Relaxed surfaces of AlTi7N8 (Fm-3m)

Miller indices refer to the conventional cell with roughly a = 8.5 Å. A slab's termination, or an adsorbate's site, needn't be the most stable one. Unless it was free, the lattice is the bulk crystal's, which may come from another functional.

A (100) slab with H added as an adsorbate (6 Al, 1 H, 48 N and 42 Ti atoms), relaxed in r2SCAN with the first 48 atoms held:
97
Lattice="5.9588 5.9588 0 -5.9588 5.9588 0 0 0 25.2996" pbc="T T F"
N 0 0 6.105
N 0 2.979 6.094
N -2.979 5.959 6.094
N 0 5.959 6.105
N 2.979 5.959 6.094
N 0 8.938 6.094
N -2.979 2.979 6.248
N 2.979 2.979 6.248
Ti -1.471 1.471 6.294
Ti 1.471 1.471 6.294
Ti -4.488 4.488 6.294
Ti -1.471 4.488 6.294
Ti 1.471 4.488 6.294
Ti 4.488 4.488 6.294
Ti -1.471 7.43 6.294
Ti 1.471 7.43 6.294
Ti 0 0 8.292
N -1.537 1.537 8.274
N 1.537 1.537 8.274
Al -2.979 2.979 8.281
Ti 0 2.979 8.288
Al 2.979 2.979 8.281
N -4.422 4.422 8.274
N -1.537 4.422 8.274
N 1.537 4.422 8.274
N 4.422 4.422 8.274
Ti -2.979 5.959 8.288
Ti 0 5.959 8.292
Ti 2.979 5.959 8.288
N -1.537 7.496 8.274
N 1.537 7.496 8.274
Ti 0 8.938 8.288
N -2.979 2.979 10.314
N 2.979 2.979 10.314
N 0 0 10.445
Ti -1.49 1.49 10.379
Ti 1.49 1.49 10.379
N 0 2.979 10.379
Ti -4.469 4.469 10.379
Ti -1.49 4.469 10.379
Ti 1.49 4.469 10.379
Ti 4.469 4.469 10.379
N -2.979 5.959 10.379
N 0 5.959 10.445
N 2.979 5.959 10.379
Ti -1.49 7.449 10.379
Ti 1.49 7.449 10.379
N 0 8.938 10.379
Al 0 0 12.479
N -1.435 1.435 12.466
N 1.434 1.434 12.469
Ti -2.979 2.979 12.501
Ti 0.003 2.979 12.52
Ti 2.979 2.979 12.479
N -4.524 4.524 12.466
N -1.435 4.524 12.466
N 1.434 4.524 12.469
N 4.524 4.524 12.469
Ti -2.979 5.962 12.52
Al 0 5.959 12.479
Ti 2.979 5.955 12.52
N -1.434 7.393 12.469
N 1.435 7.394 12.466
Ti -0.003 8.938 12.52
Ti -1.526 1.526 14.544
Ti -4.433 4.433 14.544
Ti -1.526 4.433 14.544
Ti 1.526 7.485 14.544
N 0 0 14.574
Ti 1.551 1.551 14.558
N 0.003 2.979 14.609
Ti 1.551 4.408 14.558
Ti 4.408 4.408 14.558
N -2.979 5.962 14.609
N 0 5.959 14.574
N 2.979 5.955 14.609
Ti -1.551 7.509 14.558
N -0.003 8.938 14.609
N -2.979 2.979 14.656
N 2.979 2.979 14.654
Ti 0 0 16.565
Al -2.979 2.979 16.623
Ti 0.009 2.979 16.572
Ti 2.979 5.95 16.572
Ti -2.979 5.968 16.572
Ti 0 5.959 16.565
Ti -0.009 8.938 16.572
N -1.519 1.519 16.727
N 1.486 1.486 16.711
N -4.439 4.439 16.727
N -1.519 4.439 16.727
N 1.486 4.473 16.711
N 4.473 4.473 16.711
N -1.486 7.445 16.711
N 1.519 7.478 16.727
Al 2.979 2.979 17.045
H 2.979 2.979 18.647

A (100) slab with H added as an adsorbate (6 Al, 1 H, 48 N and 42 Ti atoms), relaxed in r2SCAN with the first 48 atoms held:
97
Lattice="5.9588 5.9588 0 -5.9588 5.9588 0 0 0 25.2996" pbc="T T F"
N 0 0 6.105
N 0 2.979 6.094
N -2.979 5.959 6.094
N 0 5.959 6.105
N 2.979 5.959 6.094
N 0 8.938 6.094
N -2.979 2.979 6.248
N 2.979 2.979 6.248
Ti -1.471 1.471 6.294
Ti 1.471 1.471 6.294
Ti -4.488 4.488 6.294
Ti -1.471 4.488 6.294
Ti 1.471 4.488 6.294
Ti 4.488 4.488 6.294
Ti -1.471 7.43 6.294
Ti 1.471 7.43 6.294
Ti 0 0 8.292
N -1.537 1.537 8.274
N 1.537 1.537 8.274
Al -2.979 2.979 8.281
Ti 0 2.979 8.288
Al 2.979 2.979 8.281
N -4.422 4.422 8.274
N -1.537 4.422 8.274
N 1.537 4.422 8.274
N 4.422 4.422 8.274
Ti -2.979 5.959 8.288
Ti 0 5.959 8.292
Ti 2.979 5.959 8.288
N -1.537 7.496 8.274
N 1.537 7.496 8.274
Ti 0 8.938 8.288
N -2.979 2.979 10.314
N 2.979 2.979 10.314
N 0 0 10.445
Ti -1.49 1.49 10.379
Ti 1.49 1.49 10.379
N 0 2.979 10.379
Ti -4.469 4.469 10.379
Ti -1.49 4.469 10.379
Ti 1.49 4.469 10.379
Ti 4.469 4.469 10.379
N -2.979 5.959 10.379
N 0 5.959 10.445
N 2.979 5.959 10.379
Ti -1.49 7.449 10.379
Ti 1.49 7.449 10.379
N 0 8.938 10.379
Al 0 0 12.462
N -1.44 1.44 12.466
N 1.44 1.44 12.466
Ti -2.98 2.98 12.49
Ti 0 2.983 12.522
Ti 2.979 2.98 12.49
N -4.519 4.519 12.466
N -1.434 4.525 12.465
N 1.434 4.525 12.465
N 4.519 4.519 12.466
Ti -2.976 5.959 12.522
Al 0 5.959 12.474
Ti 2.975 5.959 12.522
N -1.434 7.393 12.465
N 1.434 7.393 12.465
Ti 0 8.935 12.522
N 0 0 14.518
Ti -1.535 4.425 14.543
Ti 1.534 4.425 14.543
Ti -1.535 7.494 14.543
Ti 1.534 7.494 14.543
Ti -1.475 1.475 14.565
Ti 1.474 1.475 14.565
N -2.98 2.98 14.647
N 0 2.982 14.614
N 2.979 2.98 14.647
Ti -4.485 4.485 14.565
Ti 4.484 4.485 14.565
N -2.977 5.959 14.614
N 0 5.959 14.576
N 2.976 5.959 14.614
N 0 8.936 14.614
Al -2.98 2.98 16.614
Ti -0.001 3.004 16.581
Al 2.979 2.98 16.614
Ti -2.955 5.959 16.581
Ti 0 5.959 16.561
Ti 2.954 5.959 16.581
Ti -0.001 8.914 16.581
N -1.519 1.519 16.718
N 1.518 1.52 16.717
N -4.44 4.44 16.717
N -1.527 4.433 16.73
N 1.526 4.433 16.73
N 4.439 4.441 16.717
N -1.527 7.486 16.73
N 1.526 7.486 16.73
Ti -0.001 0.001 16.889
H -0.001 0.001 18.618

A (100) slab (6 Al, 48 N and 42 Ti atoms), relaxed in r2SCAN with the first 48 atoms held:
96
Lattice="5.9588 5.9588 0 -5.9588 5.9588 0 0 0 25.2996" pbc="T T F"
N 0 0 6.105
N 0 2.979 6.094
N -2.979 5.959 6.094
N 0 5.959 6.105
N 2.979 5.959 6.094
N 0 8.938 6.094
N -2.979 2.979 6.248
N 2.979 2.979 6.248
Ti -1.471 1.471 6.294
Ti 1.471 1.471 6.294
Ti -4.488 4.488 6.294
Ti -1.471 4.488 6.294
Ti 1.471 4.488 6.294
Ti 4.488 4.488 6.294
Ti -1.471 7.43 6.294
Ti 1.471 7.43 6.294
Ti 0 0 8.292
N -1.537 1.537 8.274
N 1.537 1.537 8.274
Al -2.979 2.979 8.281
Ti 0 2.979 8.288
Al 2.979 2.979 8.281
N -4.422 4.422 8.274
N -1.537 4.422 8.274
N 1.537 4.422 8.274
N 4.422 4.422 8.274
Ti -2.979 5.959 8.288
Ti 0 5.959 8.292
Ti 2.979 5.959 8.288
N -1.537 7.496 8.274
N 1.537 7.496 8.274
Ti 0 8.938 8.288
N -2.979 2.979 10.314
N 2.979 2.979 10.314
N 0 0 10.445
Ti -1.49 1.49 10.379
Ti 1.49 1.49 10.379
N 0 2.979 10.379
Ti -4.469 4.469 10.379
Ti -1.49 4.469 10.379
Ti 1.49 4.469 10.379
Ti 4.469 4.469 10.379
N -2.979 5.959 10.379
N 0 5.959 10.445
N 2.979 5.959 10.379
Ti -1.49 7.449 10.379
Ti 1.49 7.449 10.379
N 0 8.938 10.379
Al 0 0 12.47
N -1.435 1.435 12.464
N 1.435 1.435 12.464
Ti -2.979 2.979 12.501
Ti -0.001 2.979 12.519
Ti 2.979 2.979 12.499
N -4.524 4.524 12.464
N -1.435 4.524 12.464
N 1.435 4.524 12.464
N 4.524 4.524 12.464
Ti -2.979 5.958 12.519
Al 0 5.959 12.47
Ti 2.979 5.96 12.519
N -1.435 7.394 12.464
N 1.435 7.394 12.464
Ti 0.001 8.938 12.519
Ti -1.519 1.519 14.546
Ti 1.519 1.519 14.545
Ti -4.44 4.44 14.546
Ti -1.519 4.44 14.546
Ti 1.519 4.439 14.545
Ti 4.439 4.439 14.545
Ti -1.519 7.478 14.545
Ti 1.519 7.478 14.546
N 0 0 14.563
N 0 2.979 14.609
N -2.979 5.958 14.609
N 0 5.959 14.563
N 2.979 5.959 14.609
N 0 8.938 14.609
N -2.979 2.979 14.66
N 2.979 2.979 14.658
Ti 0 0 16.571
Al -2.979 2.979 16.622
Ti 0 2.979 16.574
Al 2.979 2.979 16.621
Ti -2.979 5.959 16.574
Ti 0 5.959 16.571
Ti 2.979 5.959 16.574
Ti 0 8.938 16.574
N -1.521 1.521 16.741
N 1.52 1.52 16.74
N -4.438 4.438 16.741
N -1.521 4.438 16.741
N 1.52 4.438 16.74
N 4.438 4.438 16.74
N -1.52 7.479 16.74
N 1.521 7.479 16.741

A (100) slab with S added as an adsorbate (6 Al, 48 N, 1 S and 42 Ti atoms), relaxed in r2SCAN with the first 48 atoms held:
97
Lattice="5.9588 5.9588 0 -5.9588 5.9588 0 0 0 25.2996" pbc="T T F"
N 0 0 6.105
N 0 2.979 6.094
N -2.979 5.959 6.094
N 0 5.959 6.105
N 2.979 5.959 6.094
N 0 8.938 6.094
N -2.979 2.979 6.248
N 2.979 2.979 6.248
Ti -1.471 1.471 6.294
Ti 1.471 1.471 6.294
Ti -4.488 4.488 6.294
Ti -1.471 4.488 6.294
Ti 1.471 4.488 6.294
Ti 4.488 4.488 6.294
Ti -1.471 7.43 6.294
Ti 1.471 7.43 6.294
Ti 0 0 8.292
N -1.537 1.537 8.274
N 1.537 1.537 8.274
Al -2.979 2.979 8.281
Ti 0 2.979 8.288
Al 2.979 2.979 8.281
N -4.422 4.422 8.274
N -1.537 4.422 8.274
N 1.537 4.422 8.274
N 4.422 4.422 8.274
Ti -2.979 5.959 8.288
Ti 0 5.959 8.292
Ti 2.979 5.959 8.288
N -1.537 7.496 8.274
N 1.537 7.496 8.274
Ti 0 8.938 8.288
N -2.979 2.979 10.314
N 2.979 2.979 10.314
N 0 0 10.445
Ti -1.49 1.49 10.379
Ti 1.49 1.49 10.379
N 0 2.979 10.379
Ti -4.469 4.469 10.379
Ti -1.49 4.469 10.379
Ti 1.49 4.469 10.379
Ti 4.469 4.469 10.379
N -2.979 5.959 10.379
N 0 5.959 10.445
N 2.979 5.959 10.379
Ti -1.49 7.449 10.379
Ti 1.49 7.449 10.379
N 0 8.938 10.379
Al 0 0 12.459
N -1.444 1.444 12.466
N 1.443 1.443 12.466
Ti -2.979 2.979 12.482
Ti 0 2.982 12.526
Ti 2.979 2.979 12.482
N -4.515 4.515 12.466
N -1.433 4.526 12.465
N 1.433 4.526 12.465
N 4.515 4.515 12.466
Ti -2.977 5.959 12.526
Al 0 5.959 12.477
Ti 2.977 5.959 12.526
N -1.433 7.392 12.465
N 1.433 7.392 12.465
Ti 0 8.936 12.526
N 0 0 14.486
Ti -1.539 4.42 14.544
Ti 1.538 4.42 14.545
Ti -1.539 7.498 14.544
Ti 1.538 7.498 14.545
Ti -1.462 1.462 14.587
Ti 1.461 1.462 14.587
N -2.979 2.979 14.639
N 0 2.98 14.616
N 2.979 2.98 14.639
Ti -4.497 4.497 14.587
Ti 4.497 4.497 14.587
N -2.979 5.959 14.616
N 0 5.959 14.579
N 2.978 5.959 14.616
N 0 8.938 14.616
Al -2.98 2.979 16.624
Ti 0 2.997 16.587
Al 2.979 2.979 16.624
Ti -2.962 5.959 16.587
Ti 0 5.959 16.559
Ti 2.963 5.959 16.587
Ti 0 8.921 16.587
N -1.53 1.53 16.7
N 1.529 1.53 16.699
N -4.429 4.429 16.699
N -1.521 4.438 16.721
N 1.52 4.438 16.721
N 4.429 4.429 16.7
N -1.521 7.479 16.721
N 1.52 7.479 16.721
Ti 0 0 17.222
S -5.957 5.959 19.33

A (100) slab with S added as an adsorbate (6 Al, 48 N, 1 S and 42 Ti atoms), relaxed in r2SCAN with the first 48 atoms held:
97
Lattice="5.9588 5.9588 0 -5.9588 5.9588 0 0 0 25.2996" pbc="T T F"
N -1.524 1.524 6.053
N 1.524 1.524 6.053
N -4.435 4.435 6.053
N -1.524 4.435 6.053
N 1.524 4.435 6.053
N 4.435 4.435 6.053
N -1.524 7.483 6.053
N 1.524 7.483 6.053
Ti 0 0 6.216
Al -2.979 2.979 6.183
Ti 0 2.979 6.216
Al 2.979 2.979 6.183
Ti -2.979 5.959 6.216
Ti 0 5.959 6.216
Ti 2.979 5.959 6.216
Ti 0 8.938 6.216
Ti -1.501 1.501 8.229
Ti 1.501 1.501 8.229
N -2.979 2.979 8.15
N 0 2.979 8.194
N 2.979 2.979 8.15
Ti -4.458 4.458 8.229
Ti -1.501 4.458 8.229
Ti 1.501 4.458 8.229
Ti 4.458 4.458 8.229
N -2.979 5.959 8.194
N 2.979 5.959 8.194
Ti -1.501 7.46 8.229
Ti 1.501 7.46 8.229
N 0 8.938 8.194
N 0 0 8.253
N 0 5.959 8.253
Al 0 0 10.314
N -1.443 1.443 10.314
N 1.443 1.443 10.314
Ti -2.979 2.979 10.314
Ti 0 2.979 10.314
Ti 2.979 2.979 10.314
N -4.516 4.516 10.314
N -1.443 4.516 10.314
N 1.443 4.516 10.314
N 4.516 4.516 10.314
Ti -2.979 5.959 10.314
Al 0 5.959 10.314
Ti 2.979 5.959 10.314
N -1.443 7.402 10.314
N 1.443 7.402 10.314
Ti 0 8.938 10.314
N -0.002 0.002 12.339
N -0.001 5.96 12.328
Ti -1.519 1.519 12.368
Ti 1.48 1.486 12.446
N -0.004 2.979 12.398
Ti -4.44 4.44 12.417
Ti 1.463 4.495 12.447
Ti 4.473 4.479 12.446
N -2.981 5.957 12.396
N 2.98 5.963 12.398
N 0.001 8.94 12.396
N -2.979 2.979 12.5
N 2.978 2.981 12.491
Ti -1.469 4.489 12.451
Ti -1.468 7.426 12.454
Ti 1.469 7.428 12.452
Ti -0.034 0.034 14.494
N -1.536 1.536 14.506
N 1.538 1.544 14.534
Ti -0.033 2.877 14.502
Al 2.969 2.99 14.521
N -4.427 4.427 14.535
N -1.526 4.434 14.541
N 1.526 4.433 14.539
N 4.415 4.421 14.534
Ti -3.045 5.957 14.504
Ti 0.008 5.951 14.496
Ti 3.082 5.992 14.502
N -1.53 7.489 14.537
N 1.525 7.485 14.541
Ti 0.001 9.004 14.504
Al -2.939 2.939 14.551
Ti 1.46 1.482 16.517
N -2.992 2.992 16.537
Ti -4.448 4.448 16.521
Ti -1.461 4.494 16.514
Ti 1.46 4.499 16.495
Ti 4.476 4.498 16.517
Ti -1.468 7.426 16.502
Ti 1.465 7.419 16.514
N 0.007 2.984 16.639
N 2.974 2.984 16.55
N -5.958 5.958 16.625
N 2.974 5.951 16.639
N -2.988 5.957 16.686
N 0.001 5.958 16.684
N 0.002 8.947 16.686
Ti -1.522 1.522 17.09
S -1.59 1.589 19.213

A (100) slab with OH added as an adsorbate (6 Al, 1 H, 48 N, 1 O and 42 Ti atoms), relaxed in r2SCAN with the first 48 atoms held:
98
Lattice="5.9588 5.9588 0 -5.9588 5.9588 0 0 0 25.2996" pbc="T T F"
N 0 0 6.105
N 0 2.979 6.094
N -2.979 5.959 6.094
N 0 5.959 6.105
N 2.979 5.959 6.094
N 0 8.938 6.094
N -2.979 2.979 6.248
N 2.979 2.979 6.248
Ti -1.471 1.471 6.294
Ti 1.471 1.471 6.294
Ti -4.488 4.488 6.294
Ti -1.471 4.488 6.294
Ti 1.471 4.488 6.294
Ti 4.488 4.488 6.294
Ti -1.471 7.43 6.294
Ti 1.471 7.43 6.294
Ti 0 0 8.292
N -1.537 1.537 8.274
N 1.537 1.537 8.274
Al -2.979 2.979 8.281
Ti 0 2.979 8.288
Al 2.979 2.979 8.281
N -4.422 4.422 8.274
N -1.537 4.422 8.274
N 1.537 4.422 8.274
N 4.422 4.422 8.274
Ti -2.979 5.959 8.288
Ti 0 5.959 8.292
Ti 2.979 5.959 8.288
N -1.537 7.496 8.274
N 1.537 7.496 8.274
Ti 0 8.938 8.288
N -2.979 2.979 10.314
N 2.979 2.979 10.314
N 0 0 10.445
Ti -1.49 1.49 10.379
Ti 1.49 1.49 10.379
N 0 2.979 10.379
Ti -4.469 4.469 10.379
Ti -1.49 4.469 10.379
Ti 1.49 4.469 10.379
Ti 4.469 4.469 10.379
N -2.979 5.959 10.379
N 0 5.959 10.445
N 2.979 5.959 10.379
Ti -1.49 7.449 10.379
Ti 1.49 7.449 10.379
N 0 8.938 10.379
Al 0 0 12.48
N -1.435 1.435 12.465
N 1.434 1.435 12.469
Ti -2.979 2.979 12.503
Ti 0.004 2.98 12.52
Ti 2.98 2.979 12.472
N -4.524 4.524 12.465
N -1.434 4.524 12.466
N 1.435 4.524 12.471
N 4.524 4.524 12.469
Ti -2.979 5.963 12.52
Al 0 5.958 12.481
Ti 2.979 5.955 12.52
N -1.434 7.393 12.469
N 1.435 7.393 12.466
Ti -0.004 8.938 12.52
Ti -1.527 1.527 14.544
Ti -4.431 4.431 14.545
Ti -1.527 4.432 14.546
Ti 1.526 7.486 14.546
Ti 1.552 1.552 14.557
N 0.004 2.98 14.61
N 2.979 2.979 14.647
Ti 1.553 4.406 14.56
Ti 4.407 4.406 14.557
N -5.958 5.958 14.574
N -2.979 5.962 14.611
N 0 5.959 14.58
N 2.979 5.955 14.61
Ti -1.553 7.512 14.557
N -0.003 8.938 14.611
N -2.979 2.979 14.661
Al -2.979 2.979 16.628
Ti 0.012 2.978 16.572
Ti 2.981 5.947 16.572
Ti -5.957 5.957 16.564
Ti -2.982 5.969 16.576
Ti -0.003 5.961 16.568
Ti -0.01 8.941 16.576
N -1.519 1.519 16.729
N -4.44 4.44 16.725
N -1.52 4.439 16.729
N 1.496 4.463 16.727
N -4.472 7.444 16.7
N -1.494 7.453 16.707
N 1.52 7.478 16.729
N -1.485 10.431 16.7
Al -2.967 8.926 17.059
O -2.886 8.845 18.802
H 2.509 3.45 19.328

A (100) slab with OH added as an adsorbate (6 Al, 1 H, 48 N, 1 O and 42 Ti atoms), relaxed in r2SCAN with the first 48 atoms held:
98
Lattice="5.9588 5.9588 0 -5.9588 5.9588 0 0 0 25.2996" pbc="T T F"
N 0 0 6.105
N 0 2.979 6.094
N -2.979 5.959 6.094
N 0 5.959 6.105
N 2.979 5.959 6.094
N 0 8.938 6.094
N -2.979 2.979 6.248
N 2.979 2.979 6.248
Ti -1.471 1.471 6.294
Ti 1.471 1.471 6.294
Ti -4.488 4.488 6.294
Ti -1.471 4.488 6.294
Ti 1.471 4.488 6.294
Ti 4.488 4.488 6.294
Ti -1.471 7.43 6.294
Ti 1.471 7.43 6.294
Ti 0 0 8.292
N -1.537 1.537 8.274
N 1.537 1.537 8.274
Al -2.979 2.979 8.281
Ti 0 2.979 8.288
Al 2.979 2.979 8.281
N -4.422 4.422 8.274
N -1.537 4.422 8.274
N 1.537 4.422 8.274
N 4.422 4.422 8.274
Ti -2.979 5.959 8.288
Ti 0 5.959 8.292
Ti 2.979 5.959 8.288
N -1.537 7.496 8.274
N 1.537 7.496 8.274
Ti 0 8.938 8.288
N -2.979 2.979 10.314
N 2.979 2.979 10.314
N 0 0 10.445
Ti -1.49 1.49 10.379
Ti 1.49 1.49 10.379
N 0 2.979 10.379
Ti -4.469 4.469 10.379
Ti -1.49 4.469 10.379
Ti 1.49 4.469 10.379
Ti 4.469 4.469 10.379
N -2.979 5.959 10.379
N 0 5.959 10.445
N 2.979 5.959 10.379
Ti -1.49 7.449 10.379
Ti 1.49 7.449 10.379
N 0 8.938 10.379
Al 0 0 12.468
N -1.438 1.438 12.469
N 1.438 1.438 12.467
Ti -2.98 2.98 12.486
Ti -0.001 2.979 12.524
Ti 2.98 2.979 12.483
N -4.521 4.521 12.468
N -1.434 4.525 12.464
N 1.434 4.525 12.463
N 4.521 4.521 12.467
Ti -2.979 5.958 12.523
Al 0 5.959 12.473
Ti 2.98 5.959 12.524
N -1.434 7.392 12.463
N 1.434 7.393 12.464
Ti 0 8.938 12.523
N 0 0 14.548
Ti -1.535 4.423 14.541
Ti 1.535 4.424 14.538
Ti -1.535 7.494 14.539
Ti 1.535 7.494 14.541
Ti -1.478 1.478 14.568
Ti 1.482 1.482 14.565
N -2.979 2.979 14.65
N 0 2.98 14.612
N 2.98 2.979 14.643
Ti -4.479 4.479 14.565
Ti 4.477 4.477 14.565
N -2.978 5.958 14.612
N 0 5.959 14.575
N 2.979 5.959 14.612
N 0 8.937 14.612
Al -2.98 2.98 16.615
Ti 0.004 2.99 16.573
Ti -2.971 5.961 16.576
Ti -0.002 5.961 16.562
Ti 2.969 5.955 16.573
Al -2.978 8.937 16.611
Ti -0.002 8.93 16.576
N -1.523 1.523 16.733
N 1.53 1.529 16.708
N -4.437 4.437 16.721
N -1.52 4.438 16.728
N 1.521 4.438 16.727
N 4.43 4.429 16.708
N -1.52 7.479 16.725
N 1.521 7.479 16.728
Ti -5.954 5.954 17.025
O -5.945 5.945 18.858
H -0.547 0.547 19.397
